Relaxed structures from a DFT study of Cl2 adsorbed on bare Cu2O(111)

They can include metastable forms and reference structures, such as a clean host or a free molecule. Learned potentials proposed many of the starting structures, and made any amorphous part.

A slab (Cl2Cu64O32), relaxed in r2SCAN+rVV10 with the first 48 atoms held:
98
Lattice="11.9648 0 0 -5.9824 10.3618 0 0 0 26" pbc="T T F"
O 3.5 1.739 5
O 9.482 1.739 5
O 0.509 6.92 5
O 6.491 6.92 5
Cu -1.04 2.603 5.627
Cu 4.942 2.603 5.627
Cu -4.031 7.784 5.627
Cu 1.951 7.784 5.627
Cu 3.378 0.077 5.687
Cu 9.361 0.077 5.687
Cu 2.124 2.662 5.716
Cu 8.107 2.662 5.716
Cu 0.387 5.258 5.687
Cu 6.369 5.258 5.687
Cu -0.867 7.843 5.716
Cu 5.116 7.843 5.716
O 0.505 3.472 6.111
O 6.487 3.472 6.111
O -2.486 8.653 6.111
O 3.496 8.653 6.111
Cu -2.011 4.684 6.224
Cu 3.971 4.684 6.224
Cu -5.002 9.865 6.224
Cu 0.98 9.865 6.224
O -0.15 0.395 7.472
O 5.833 0.395 7.472
O -3.141 5.576 7.472
O 2.841 5.576 7.472
Cu 0.05 3.676 7.914
Cu 6.032 3.676 7.914
Cu -2.941 8.857 7.914
Cu 3.041 8.857 7.914
Cu 1.334 1.229 8.211
Cu 4.325 1.218 8.158
Cu 7.316 1.229 8.211
Cu 10.307 1.218 8.158
Cu -1.658 6.41 8.211
Cu 1.334 6.399 8.158
Cu 4.325 6.41 8.211
Cu 7.316 6.399 8.158
Cu 2.772 3.872 8.253
Cu 8.754 3.872 8.253
Cu -0.219 9.053 8.253
Cu 5.763 9.053 8.253
O 2.842 2.11 8.836
O 8.824 2.11 8.836
O -0.149 7.291 8.836
O 5.833 7.291 8.836
O -0.272 3.66 9.741
O 5.728 3.822 9.736
O -3.304 9.045 9.728
O 2.814 9.02 9.747
Cu 1.241 4.626 10.228
Cu -1.734 4.678 10.254
Cu 1.286 9.927 10.286
Cu 5.723 2.104 10.448
Cu 4.249 4.688 10.445
Cu 7.222 4.728 10.357
Cu -3.238 7.308 10.415
Cu 2.821 7.284 10.419
Cu -1.795 9.906 10.38
Cu -0.275 1.971 10.528
Cu 4.314 9.801 10.538
Cu -4.763 9.887 10.531
Cu -0.355 6.935 10.632
Cu 8.695 1.814 10.666
Cu 2.811 2.123 10.662
Cu 5.781 7.301 10.671
O 5.723 0.351 11.023
O 2.696 5.526 10.99
O 8.748 5.551 10.999
O 11.718 0.313 11.357
Cu 8.997 4.186 12.311
Cu 0.014 9.332 12.298
O 8.447 1.323 12.441
O -0.598 6.428 12.413
O 2.763 2.199 12.486
O 5.815 7.276 12.507
Cu 1.932 4.857 12.601
Cu 5.913 5.459 12.738
Cu -1.798 7.768 12.731
Cu 2.849 0.35 12.798
Cu 7.179 2.596 12.784
Cu 4.346 3.054 12.767
Cu 4.045 7.699 12.803
Cu -4.564 8.168 12.758
Cu 0.961 7.237 12.935
Cu -0.548 4.708 13.045
Cu 2.362 9.869 12.972
Cu 9.959 2.213 13.15
Cu 0.343 0.272 13.215
O -3.015 8.951 13.233
Cu 1.123 2.7 13.264
O 5.913 3.755 13.288
O 2.408 8.103 13.465
O -0.572 3.107 13.825
Cl 4.343 10.29 14.309
Cl 1.534 0.848 14.972

A slab (Cl2Cu64O32), relaxed in r2SCAN+rVV10 with the first 48 atoms held:
98
Lattice="11.9648 0 0 -5.9824 10.3618 0 0 0 26" pbc="T T F"
O 3.5 1.739 5
O 9.482 1.739 5
O 0.509 6.92 5
O 6.491 6.92 5
Cu -1.04 2.603 5.627
Cu 4.942 2.603 5.627
Cu -4.031 7.784 5.627
Cu 1.951 7.784 5.627
Cu 3.378 0.077 5.687
Cu 9.361 0.077 5.687
Cu 2.124 2.662 5.716
Cu 8.107 2.662 5.716
Cu 0.387 5.258 5.687
Cu 6.369 5.258 5.687
Cu -0.867 7.843 5.716
Cu 5.116 7.843 5.716
O 0.505 3.472 6.111
O 6.487 3.472 6.111
O -2.486 8.653 6.111
O 3.496 8.653 6.111
Cu -2.011 4.684 6.224
Cu 3.971 4.684 6.224
Cu -5.002 9.865 6.224
Cu 0.98 9.865 6.224
O -0.15 0.395 7.472
O 5.833 0.395 7.472
O -3.141 5.576 7.472
O 2.841 5.576 7.472
Cu 0.05 3.676 7.914
Cu 6.032 3.676 7.914
Cu -2.941 8.857 7.914
Cu 3.041 8.857 7.914
Cu 1.334 1.229 8.211
Cu 4.325 1.218 8.158
Cu 7.316 1.229 8.211
Cu 10.307 1.218 8.158
Cu -1.658 6.41 8.211
Cu 1.334 6.399 8.158
Cu 4.325 6.41 8.211
Cu 7.316 6.399 8.158
Cu 2.772 3.872 8.253
Cu 8.754 3.872 8.253
Cu -0.219 9.053 8.253
Cu 5.763 9.053 8.253
O 2.842 2.11 8.836
O 8.824 2.11 8.836
O -0.149 7.291 8.836
O 5.833 7.291 8.836
O 5.747 3.753 9.741
O -0.254 3.871 9.728
O 2.726 8.919 9.746
O -3.241 9.041 9.731
Cu 7.238 4.717 10.282
Cu 4.218 9.886 10.287
Cu -0.246 2.146 10.41
Cu 1.271 4.673 10.425
Cu -1.731 4.768 10.393
Cu 2.787 7.203 10.431
Cu -3.217 7.325 10.434
Cu -1.723 9.843 10.444
Cu 1.248 9.806 10.408
Cu -4.727 9.934 10.377
Cu 5.765 2.047 10.456
Cu 4.274 4.602 10.453
Cu 8.73 1.799 10.648
Cu 2.802 2.096 10.669
Cu 5.774 6.967 10.652
Cu -0.194 7.278 10.682
O 11.69 0.403 10.997
O 8.709 5.588 11.037
O 5.771 0.324 11.119
O 2.8 5.485 11.115
Cu 5.436 9.561 12.437
O 8.771 1.429 12.462
O 2.679 2.074 12.499
Cu 8.406 4.364 12.45
O 5.817 6.613 12.473
O -0.238 7.254 12.512
Cu 2.608 0.254 12.737
Cu 10.128 2.633 12.73
Cu 1.091 2.975 12.711
Cu 7.171 7.833 12.746
Cu -1.845 8.123 12.74
Cu -0.388 5.438 12.751
Cu 2.372 5.503 12.908
Cu -0.089 10.268 12.917
Cu 4.34 2.683 12.969
Cu 5.966 4.86 12.988
Cu 2.989 10.053 13.004
Cu 7.298 2.348 13.064
Cu 4.366 7.547 13.101
O -0.49 3.698 13.178
O -3.419 8.883 13.178
Cu 1.339 7.831 13.425
O 5.884 3.221 13.709
O 3.034 8.471 13.823
Cl 1.772 5.702 14.901
Cl 0.123 9.505 14.857

A slab (Cl2Cu64O32), relaxed in r2SCAN+rVV10 with the first 48 atoms held:
98
Lattice="11.9648 0 0 -5.9824 10.3618 0 0 0 26" pbc="T T F"
O 3.5 1.739 5
O 9.482 1.739 5
O 0.509 6.92 5
O 6.491 6.92 5
Cu -1.04 2.603 5.627
Cu 4.942 2.603 5.627
Cu -4.031 7.784 5.627
Cu 1.951 7.784 5.627
Cu 3.378 0.077 5.687
Cu 9.361 0.077 5.687
Cu 2.124 2.662 5.716
Cu 8.107 2.662 5.716
Cu 0.387 5.258 5.687
Cu 6.369 5.258 5.687
Cu -0.867 7.843 5.716
Cu 5.116 7.843 5.716
O 0.505 3.472 6.111
O 6.487 3.472 6.111
O -2.486 8.653 6.111
O 3.496 8.653 6.111
Cu -2.011 4.684 6.224
Cu 3.971 4.684 6.224
Cu -5.002 9.865 6.224
Cu 0.98 9.865 6.224
O -0.15 0.395 7.472
O 5.833 0.395 7.472
O -3.141 5.576 7.472
O 2.841 5.576 7.472
Cu 0.05 3.676 7.914
Cu 6.032 3.676 7.914
Cu -2.941 8.857 7.914
Cu 3.041 8.857 7.914
Cu 1.334 1.229 8.211
Cu 4.325 1.218 8.158
Cu 7.316 1.229 8.211
Cu 10.307 1.218 8.158
Cu -1.658 6.41 8.211
Cu 1.334 6.399 8.158
Cu 4.325 6.41 8.211
Cu 7.316 6.399 8.158
Cu 2.772 3.872 8.253
Cu 8.754 3.872 8.253
Cu -0.219 9.053 8.253
Cu 5.763 9.053 8.253
O 2.842 2.11 8.836
O 8.824 2.11 8.836
O -0.149 7.291 8.836
O 5.833 7.291 8.836
O -0.235 3.753 9.742
O 5.725 3.871 9.728
O -3.256 8.918 9.746
O 2.741 9.041 9.731
Cu 1.254 4.717 10.283
Cu -1.766 9.886 10.288
Cu 5.732 2.147 10.41
Cu 7.252 4.672 10.424
Cu 4.248 4.767 10.395
Cu -3.195 7.202 10.429
Cu 2.764 7.325 10.436
Cu -4.734 9.806 10.409
Cu 4.258 9.841 10.446
Cu 1.254 9.934 10.377
Cu -0.218 2.047 10.456
Cu -1.709 4.599 10.458
Cu 2.745 1.801 10.647
Cu 8.784 2.1 10.669
Cu -0.212 6.969 10.65
Cu 5.775 7.28 10.681
O 5.707 0.403 10.997
O 2.724 5.588 11.039
O 11.752 0.324 11.119
O 8.781 5.484 11.114
Cu -0.561 9.573 12.443
O 2.778 1.441 12.462
O 8.659 2.08 12.499
Cu 2.414 4.375 12.459
O -0.181 6.624 12.472
O 5.723 7.261 12.512
Cu 8.584 0.261 12.737
Cu 4.137 2.642 12.73
Cu 7.068 2.975 12.709
Cu 4.115 8.127 12.739
Cu 5.587 5.443 12.751
Cu 1.171 7.843 12.753
Cu 8.342 5.511 12.905
Cu 5.893 10.265 12.917
Cu 10.32 2.688 12.97
Cu -0.027 4.872 12.992
Cu -3.013 10.063 13.001
Cu 1.306 2.358 13.067
Cu -1.633 7.559 13.097
O 5.489 3.701 13.177
O 2.546 8.893 13.186
Cu 7.304 7.84 13.421
O -0.105 3.234 13.715
O -2.966 8.48 13.819
Cl 7.717 5.723 14.889
Cl 6.082 9.511 14.862

A slab (Cl2Cu64O32), relaxed in r2SCAN+rVV10 with the first 48 atoms held:
98
Lattice="11.9648 0 0 -5.9824 10.3618 0 0 0 26" pbc="T T F"
O 3.5 1.739 5
O 9.482 1.739 5
O 0.509 6.92 5
O 6.491 6.92 5
Cu -1.04 2.603 5.627
Cu 4.942 2.603 5.627
Cu -4.031 7.784 5.627
Cu 1.951 7.784 5.627
Cu 3.378 0.077 5.687
Cu 9.361 0.077 5.687
Cu 2.124 2.662 5.716
Cu 8.107 2.662 5.716
Cu 0.387 5.258 5.687
Cu 6.369 5.258 5.687
Cu -0.867 7.843 5.716
Cu 5.116 7.843 5.716
O 0.505 3.472 6.111
O 6.487 3.472 6.111
O -2.486 8.653 6.111
O 3.496 8.653 6.111
Cu -2.011 4.684 6.224
Cu 3.971 4.684 6.224
Cu -5.002 9.865 6.224
Cu 0.98 9.865 6.224
O -0.15 0.395 7.472
O 5.833 0.395 7.472
O -3.141 5.576 7.472
O 2.841 5.576 7.472
Cu 0.05 3.676 7.914
Cu 6.032 3.676 7.914
Cu -2.941 8.857 7.914
Cu 3.041 8.857 7.914
Cu 1.334 1.229 8.211
Cu 4.325 1.218 8.158
Cu 7.316 1.229 8.211
Cu 10.307 1.218 8.158
Cu -1.658 6.41 8.211
Cu 1.334 6.399 8.158
Cu 4.325 6.41 8.211
Cu 7.316 6.399 8.158
Cu 2.772 3.872 8.253
Cu 8.754 3.872 8.253
Cu -0.219 9.053 8.253
Cu 5.763 9.053 8.253
O 2.842 2.11 8.836
O 8.824 2.11 8.836
O -0.149 7.291 8.836
O 5.833 7.291 8.836
O -0.175 3.834 9.748
O 5.67 3.859 9.728
O 2.721 8.841 9.741
O -3.243 8.998 9.737
Cu 4.234 9.806 10.229
Cu -1.703 4.744 10.283
Cu 1.26 9.861 10.254
Cu -0.17 2.099 10.421
Cu 5.736 2.122 10.415
Cu 7.178 4.721 10.382
Cu -3.248 7.278 10.446
Cu -4.723 9.864 10.444
Cu -1.751 9.905 10.358
Cu 1.326 4.617 10.534
Cu 4.213 4.703 10.533
Cu 2.717 7.15 10.527
Cu 8.619 1.757 10.634
Cu 2.79 2.113 10.671
Cu -0.278 6.987 10.666
Cu 5.802 7.301 10.662
O 11.672 0.341 10.99
O 5.757 0.365 11.003
O 8.716 5.525 11.024
O 2.745 5.491 11.354
Cu 8.994 4.135 12.288
Cu 0.024 9.343 12.298
O 8.373 1.241 12.414
O -0.529 6.481 12.438
O 2.821 2.082 12.507
O 5.755 7.378 12.487
Cu 4.925 10.03 12.601
Cu 2.925 0.265 12.738
Cu 7.172 2.583 12.727
Cu 1.051 2.498 12.808
Cu 4.405 2.979 12.754
Cu 5.839 5.527 12.796
Cu -1.791 7.759 12.782
Cu -4.623 8.227 12.768
Cu 9.934 2.043 12.941
Cu -0.628 4.668 12.978
Cu 2.443 9.88 13.039
Cu 0.983 7.375 13.143
O 5.953 3.765 13.225
Cu 3.336 5.446 13.214
Cu 4.111 7.875 13.262
O -3.053 8.922 13.288
O -0.583 2.903 13.476
O 2.413 8.278 13.816
Cl 1.355 5.098 14.309
Cl 4.529 6.022 14.969

A slab (Cl2Cu64O32), relaxed in r2SCAN+rVV10 with the first 48 atoms held:
98
Lattice="11.9648 0 0 -5.9824 10.3618 0 0 0 26" pbc="T T F"
O 3.5 1.739 5
O 9.482 1.739 5
O 0.509 6.92 5
O 6.491 6.92 5
Cu -1.04 2.603 5.627
Cu 4.942 2.603 5.627
Cu -4.031 7.784 5.627
Cu 1.951 7.784 5.627
Cu 3.378 0.077 5.687
Cu 9.361 0.077 5.687
Cu 2.124 2.662 5.716
Cu 8.107 2.662 5.716
Cu 0.387 5.258 5.687
Cu 6.369 5.258 5.687
Cu -0.867 7.843 5.716
Cu 5.116 7.843 5.716
O 0.505 3.472 6.111
O 6.487 3.472 6.111
O -2.486 8.653 6.111
O 3.496 8.653 6.111
Cu -2.011 4.684 6.224
Cu 3.971 4.684 6.224
Cu -5.002 9.865 6.224
Cu 0.98 9.865 6.224
O -0.15 0.395 7.472
O 5.833 0.395 7.472
O -3.141 5.576 7.472
O 2.841 5.576 7.472
Cu 0.05 3.676 7.914
Cu 6.032 3.676 7.914
Cu -2.941 8.857 7.914
Cu 3.041 8.857 7.914
Cu 1.334 1.229 8.211
Cu 4.325 1.218 8.158
Cu 7.316 1.229 8.211
Cu 10.307 1.218 8.158
Cu -1.658 6.41 8.211
Cu 1.334 6.399 8.158
Cu 4.325 6.41 8.211
Cu 7.316 6.399 8.158
Cu 2.772 3.872 8.253
Cu 8.754 3.872 8.253
Cu -0.219 9.053 8.253
Cu 5.763 9.053 8.253
O 2.842 2.11 8.836
O 8.824 2.11 8.836
O -0.149 7.291 8.836
O 5.833 7.291 8.836
O 5.624 3.791 9.721
O -3.23 8.995 9.742
O -0.137 3.87 9.755
O 2.759 8.808 9.75
Cu 7.16 4.723 10.212
Cu 4.222 9.845 10.246
Cu -1.667 4.735 10.346
Cu 1.262 9.781 10.261
Cu 5.719 2.069 10.423
Cu -3.218 7.258 10.408
Cu -1.723 9.839 10.425
Cu -4.714 9.908 10.381
Cu -0.193 2.144 10.452
Cu 8.751 1.727 10.632
Cu 4.188 4.638 10.555
Cu 1.328 4.668 10.617
Cu 2.792 7.122 10.569
Cu 2.658 2.058 10.652
Cu 5.846 7.043 10.667
Cu -0.118 7.24 10.671
O 8.721 5.489 10.939
O 5.79 0.319 11.031
O 11.681 0.376 10.985
O 2.795 5.475 11.443
Cu 8.36 4.131 12.236
Cu 5.508 9.37 12.3
O 8.845 1.203 12.424
O 6.08 6.569 12.432
O 2.497 1.992 12.468
O -0.129 7.245 12.521
Cu 0.518 9.947 12.644
Cu 2.566 0.188 12.735
Cu 10.078 2.51 12.716
Cu -0.469 5.452 12.687
Cu 4.218 2.598 12.807
Cu 0.931 2.961 12.822
Cu 7.382 7.805 12.786
Cu -1.696 8.172 12.767
Cu 7.301 2.092 12.902
Cu 6.043 4.745 12.953
O -0.699 3.733 13.121
Cu 1.514 7.791 13.122
Cu 3.021 9.857 13.063
Cu 3.324 5.228 13.334
Cu 4.61 7.436 13.251
O -3.251 8.872 13.331
O 5.862 2.987 13.432
O 3.094 8.255 13.851
Cl 1.821 4.12 14.572
Cl 4.753 5.693 14.978

A slab (Cl2Cu64O32), relaxed in r2SCAN+rVV10 with the first 48 atoms held:
98
Lattice="11.9648 0 0 -5.9824 10.3618 0 0 0 26" pbc="T T F"
O 3.5 1.739 5
O 9.482 1.739 5
O 0.509 6.92 5
O 6.491 6.92 5
Cu -1.04 2.603 5.627
Cu 4.942 2.603 5.627
Cu -4.031 7.784 5.627
Cu 1.951 7.784 5.627
Cu 3.378 0.077 5.687
Cu 9.361 0.077 5.687
Cu 2.124 2.662 5.716
Cu 8.107 2.662 5.716
Cu 0.387 5.258 5.687
Cu 6.369 5.258 5.687
Cu -0.867 7.843 5.716
Cu 5.116 7.843 5.716
O 0.505 3.472 6.111
O 6.487 3.472 6.111
O -2.486 8.653 6.111
O 3.496 8.653 6.111
Cu -2.011 4.684 6.224
Cu 3.971 4.684 6.224
Cu -5.002 9.865 6.224
Cu 0.98 9.865 6.224
O -0.15 0.395 7.472
O 5.833 0.395 7.472
O -3.141 5.576 7.472
O 2.841 5.576 7.472
Cu 0.05 3.676 7.914
Cu 6.032 3.676 7.914
Cu -2.941 8.857 7.914
Cu 3.041 8.857 7.914
Cu 1.334 1.229 8.211
Cu 4.325 1.218 8.158
Cu 7.316 1.229 8.211
Cu 10.307 1.218 8.158
Cu -1.658 6.41 8.211
Cu 1.334 6.399 8.158
Cu 4.325 6.41 8.211
Cu 7.316 6.399 8.158
Cu 2.772 3.872 8.253
Cu 8.754 3.872 8.253
Cu -0.219 9.053 8.253
Cu 5.763 9.053 8.253
O 2.842 2.11 8.836
O 8.824 2.11 8.836
O -0.149 7.291 8.836
O 5.833 7.291 8.836
O 5.719 3.639 9.749
O -0.239 3.771 9.747
O 2.632 9.053 9.721
O -3.168 8.947 9.75
Cu -4.688 9.894 10.248
Cu 7.244 4.587 10.259
Cu 1.259 4.699 10.347
Cu 4.278 4.679 10.282
Cu -0.217 2.028 10.412
Cu -1.722 4.644 10.438
Cu -3.204 7.217 10.439
Cu 2.7 7.328 10.429
Cu 4.174 9.876 10.364
Cu -1.695 9.769 10.536
Cu 1.166 9.892 10.545
Cu 5.683 1.955 10.582
Cu 5.765 6.941 10.637
Cu -0.139 7.118 10.648
Cu 2.716 1.805 10.654
Cu 8.63 2.082 10.661
O 11.708 0.281 11.015
O 2.785 5.566 10.984
O 8.707 5.468 11.056
O 5.67 0.277 11.409
Cu 2.905 4.176 12.289
O 2.47 1.298 12.41
O 5.598 6.526 12.446
Cu 6.19 9.362 12.351
O 8.511 2.125 12.507
O -0.018 6.947 12.451
Cu 8.764 0.317 12.662
Cu 7.893 4.84 12.661
Cu 4.323 7.811 12.662
Cu 1.134 2.484 12.798
Cu 10.152 2.896 12.793
Cu -0.076 5.153 12.764
Cu -1.703 7.59 12.845
Cu 1.467 8.035 12.826
Cu 7.183 7.303 12.959
O 3.04 8.955 13.024
Cu -3.434 9.88 13.039
Cu 6.879 2.69 13.108
Cu 5.419 4.808 13.055
Cu 3.893 2.263 13.2
Cu -0.224 9.982 13.241
O -0.228 3.485 13.388
O -3.297 8.112 13.496
O 5.319 3.204 13.834
Cl 4.072 0.421 14.731
Cl 0.634 8.732 14.862

A slab (Cl2Cu64O32), relaxed in r2SCAN+rVV10 with the first 48 atoms held:
98
Lattice="11.9648 0 0 -5.9824 10.3618 0 0 0 26" pbc="T T F"
O 3.5 1.739 5
O 9.482 1.739 5
O 0.509 6.92 5
O 6.491 6.92 5
Cu -1.04 2.603 5.627
Cu 4.942 2.603 5.627
Cu -4.031 7.784 5.627
Cu 1.951 7.784 5.627
Cu 3.378 0.077 5.687
Cu 9.361 0.077 5.687
Cu 2.124 2.662 5.716
Cu 8.107 2.662 5.716
Cu 0.387 5.258 5.687
Cu 6.369 5.258 5.687
Cu -0.867 7.843 5.716
Cu 5.116 7.843 5.716
O 0.505 3.472 6.111
O 6.487 3.472 6.111
O -2.486 8.653 6.111
O 3.496 8.653 6.111
Cu -2.011 4.684 6.224
Cu 3.971 4.684 6.224
Cu -5.002 9.865 6.224
Cu 0.98 9.865 6.224
O -0.15 0.395 7.472
O 5.833 0.395 7.472
O -3.141 5.576 7.472
O 2.841 5.576 7.472
Cu 0.05 3.676 7.914
Cu 6.032 3.676 7.914
Cu -2.941 8.857 7.914
Cu 3.041 8.857 7.914
Cu 1.334 1.229 8.211
Cu 4.325 1.218 8.158
Cu 7.316 1.229 8.211
Cu 10.307 1.218 8.158
Cu -1.658 6.41 8.211
Cu 1.334 6.399 8.158
Cu 4.325 6.41 8.211
Cu 7.316 6.399 8.158
Cu 2.772 3.872 8.253
Cu 8.754 3.872 8.253
Cu -0.219 9.053 8.253
Cu 5.763 9.053 8.253
O 2.842 2.11 8.836
O 8.824 2.11 8.836
O -0.149 7.291 8.836
O 5.833 7.291 8.836
O -0.199 3.684 9.741
O 5.665 3.81 9.736
O -3.349 8.963 9.722
O 2.727 9.149 9.697
Cu -1.799 9.87 10.208
Cu 7.238 4.621 10.302
Cu 1.206 4.732 10.335
Cu 4.197 4.808 10.298
Cu 2.78 7.4 10.319
Cu -1.667 4.59 10.444
Cu -3.254 7.224 10.355
Cu 1.194 9.945 10.423
Cu -0.202 1.992 10.529
Cu 5.617 2.1 10.463
Cu -4.803 9.825 10.482
Cu 4.258 9.901 10.472
Cu -0.544 7.093 10.631
Cu 2.852 1.83 10.674
Cu 8.833 2.288 10.676
Cu 5.511 7.226 10.654
O 8.757 5.478 10.959
O 2.665 5.688 10.96
O 5.617 0.361 11.069
O 11.721 0.301 11.294
Cu 2.873 4.438 12.371
O 5.041 7.114 12.441
O 1.999 9.273 12.406
O 2.96 1.421 12.49
O 8.801 2.453 12.535
Cu 7.719 5.763 12.518
O -0.814 7.062 12.483
Cu 8.503 0.638 12.609
Cu 0.587 8.217 12.63
Cu 3.566 8.296 12.596
Cu -1.262 9.901 12.583
Cu -1.434 3.033 12.747
Cu -0.204 5.355 12.678
Cu 1.523 2.568 12.9
Cu 4.295 2.604 12.942
Cu 7.165 3.233 12.862
Cu 5.297 5.352 12.909
Cu -2.401 7.781 13.066
Cu 6.613 7.792 13.125
Cu 5.186 10.279 13.111
O 0.17 3.711 13.246
Cu -3.544 10.138 13.28
O 5.573 3.699 13.566
O -3.858 8.428 13.873
Cl 0.767 0.933 14.586
Cl 4.134 9.14 14.695

A slab (Cl2Cu64O32), relaxed in r2SCAN+rVV10 with the first 48 atoms held:
98
Lattice="11.9648 0 0 -5.9824 10.3618 0 0 0 26" pbc="T T F"
O 3.5 1.739 5
O 9.482 1.739 5
O 0.509 6.92 5
O 6.491 6.92 5
Cu -1.04 2.603 5.627
Cu 4.942 2.603 5.627
Cu -4.031 7.784 5.627
Cu 1.951 7.784 5.627
Cu 3.378 0.077 5.687
Cu 9.361 0.077 5.687
Cu 2.124 2.662 5.716
Cu 8.107 2.662 5.716
Cu 0.387 5.258 5.687
Cu 6.369 5.258 5.687
Cu -0.867 7.843 5.716
Cu 5.116 7.843 5.716
O 0.505 3.472 6.111
O 6.487 3.472 6.111
O -2.486 8.653 6.111
O 3.496 8.653 6.111
Cu -2.011 4.684 6.224
Cu 3.971 4.684 6.224
Cu -5.002 9.865 6.224
Cu 0.98 9.865 6.224
O -0.15 0.395 7.472
O 5.833 0.395 7.472
O -3.141 5.576 7.472
O 2.841 5.576 7.472
Cu 0.05 3.676 7.914
Cu 6.032 3.676 7.914
Cu -2.941 8.857 7.914
Cu 3.041 8.857 7.914
Cu 1.334 1.229 8.211
Cu 4.325 1.218 8.158
Cu 7.316 1.229 8.211
Cu 10.307 1.218 8.158
Cu -1.658 6.41 8.211
Cu 1.334 6.399 8.158
Cu 4.325 6.41 8.211
Cu 7.316 6.399 8.158
Cu 2.772 3.872 8.253
Cu 8.754 3.872 8.253
Cu -0.219 9.053 8.253
Cu 5.763 9.053 8.253
O 2.842 2.11 8.836
O 8.824 2.11 8.836
O -0.149 7.291 8.836
O 5.833 7.291 8.836
O -0.249 3.733 9.737
O 5.735 3.905 9.723
O -3.273 9.04 9.736
O 2.774 8.985 9.746
Cu -0.201 1.935 10.215
Cu 1.3 9.927 10.342
Cu -1.759 9.962 10.299
Cu 5.77 2.187 10.416
Cu -1.72 4.641 10.402
Cu 1.236 4.613 10.403
Cu 4.226 4.703 10.433
Cu 7.265 4.714 10.383
Cu -3.212 7.309 10.396
Cu 2.746 7.272 10.469
Cu 4.253 9.82 10.514
Cu -4.733 9.87 10.542
Cu 2.819 1.925 10.675
Cu 8.834 2.047 10.668
Cu -0.189 6.995 10.658
Cu 5.759 7.415 10.665
O 5.768 0.431 10.953
O -3.191 5.569 11.026
O 2.7 5.522 11.084
O 11.704 0.337 11.241
Cu -0.379 9.594 12.4
O 2.886 1.815 12.511
O 8.86 1.979 12.508
O -0.203 6.579 12.471
O 5.713 7.44 12.504
Cu -0.518 1.589 12.581
Cu 4.354 2.918 12.674
Cu 7.296 2.95 12.697
Cu 5.779 5.616 12.684
Cu 3.07 0.013 12.835
Cu 8.608 0.184 12.82
Cu -4.536 8.038 12.821
Cu 4.039 8.146 12.772
Cu -0.228 4.766 12.884
Cu 2.61 5.019 12.859
Cu 8.622 5.568 12.894
Cu -1.63 7.652 12.948
Cu 1.163 7.761 12.866
O 5.812 3.875 13.087
Cu 1.441 2.734 13.351
O 2.492 8.843 13.382
O -2.989 8.695 13.475
O -0.416 3.079 13.644
Cu 9.569 3.361 13.675
Cl 2.467 4.29 14.833
Cl 9.006 5.093 14.955

A slab (Cl2Cu64O32, net moment 2 μB), relaxed in r2SCAN+rVV10 with the first 48 atoms held:
98
Lattice="11.9648 0 0 -5.9824 10.3618 0 0 0 26" pbc="T T F"
O 3.5 1.739 5
O 9.482 1.739 5
O 0.509 6.92 5
O 6.491 6.92 5
Cu -1.04 2.603 5.627
Cu 4.942 2.603 5.627
Cu -4.031 7.784 5.627
Cu 1.951 7.784 5.627
Cu 3.378 0.077 5.687
Cu 9.361 0.077 5.687
Cu 2.124 2.662 5.716
Cu 8.107 2.662 5.716
Cu 0.387 5.258 5.687
Cu 6.369 5.258 5.687
Cu -0.867 7.843 5.716
Cu 5.116 7.843 5.716
O 0.505 3.472 6.111
O 6.487 3.472 6.111
O -2.486 8.653 6.111
O 3.496 8.653 6.111
Cu -2.011 4.684 6.224
Cu 3.971 4.684 6.224
Cu -5.002 9.865 6.224
Cu 0.98 9.865 6.224
O -0.15 0.395 7.472
O 5.833 0.395 7.472
O -3.141 5.576 7.472
O 2.841 5.576 7.472
Cu 0.05 3.676 7.914
Cu 6.032 3.676 7.914
Cu -2.941 8.857 7.914
Cu 3.041 8.857 7.914
Cu 1.334 1.229 8.211
Cu 4.325 1.218 8.158
Cu 7.316 1.229 8.211
Cu 10.307 1.218 8.158
Cu -1.658 6.41 8.211
Cu 1.334 6.399 8.158
Cu 4.325 6.41 8.211
Cu 7.316 6.399 8.158
Cu 2.772 3.872 8.253
Cu 8.754 3.872 8.253
Cu -0.219 9.053 8.253
Cu 5.763 9.053 8.253
O 2.842 2.11 8.836
O 8.824 2.11 8.836
O -0.149 7.291 8.836
O 5.833 7.291 8.836
O 5.761 3.766 9.741
O -0.278 3.86 9.725
O 2.73 8.913 9.745
O -3.27 9.016 9.729
Cu 7.247 4.736 10.284
Cu 4.218 9.886 10.283
Cu -0.265 2.137 10.412
Cu 5.752 2.056 10.448
Cu 4.272 4.592 10.448
Cu 1.248 4.66 10.425
Cu -1.741 4.764 10.409
Cu 2.783 7.195 10.431
Cu -1.762 9.831 10.444
Cu 1.243 9.805 10.381
Cu -4.746 9.928 10.383
Cu -3.236 7.313 10.46
Cu 8.697 1.797 10.646
Cu 2.76 2.079 10.666
Cu 5.758 6.996 10.657
Cu -0.199 7.238 10.679
O 11.678 0.401 11.019
O 5.749 0.316 11.072
O 2.788 5.468 11.096
O 8.713 5.583 11.085
Cu 8.359 4.301 12.445
Cu 5.418 9.52 12.429
O 8.704 1.386 12.456
O 2.628 2.065 12.497
O 5.81 6.604 12.475
O -0.276 7.197 12.512
Cu 2.565 0.24 12.734
Cu 1.028 2.956 12.707
Cu -0.454 5.379 12.746
Cu -1.858 8.129 12.733
Cu 10.062 2.582 12.757
Cu 7.166 7.819 12.77
Cu 4.296 2.681 12.942
Cu 2.367 5.457 12.89
Cu -0.168 10.248 12.869
Cu 5.933 4.845 12.986
Cu 2.97 10.016 13.003
Cu 7.229 2.304 13.062
Cu 4.345 7.514 13.109
O -0.559 3.646 13.216
O -3.43 8.875 13.216
Cu 1.308 7.783 13.417
O 5.833 3.208 13.71
O 2.999 8.432 13.823
Cl 0.045 9.462 14.801
Cl 1.716 5.672 14.867
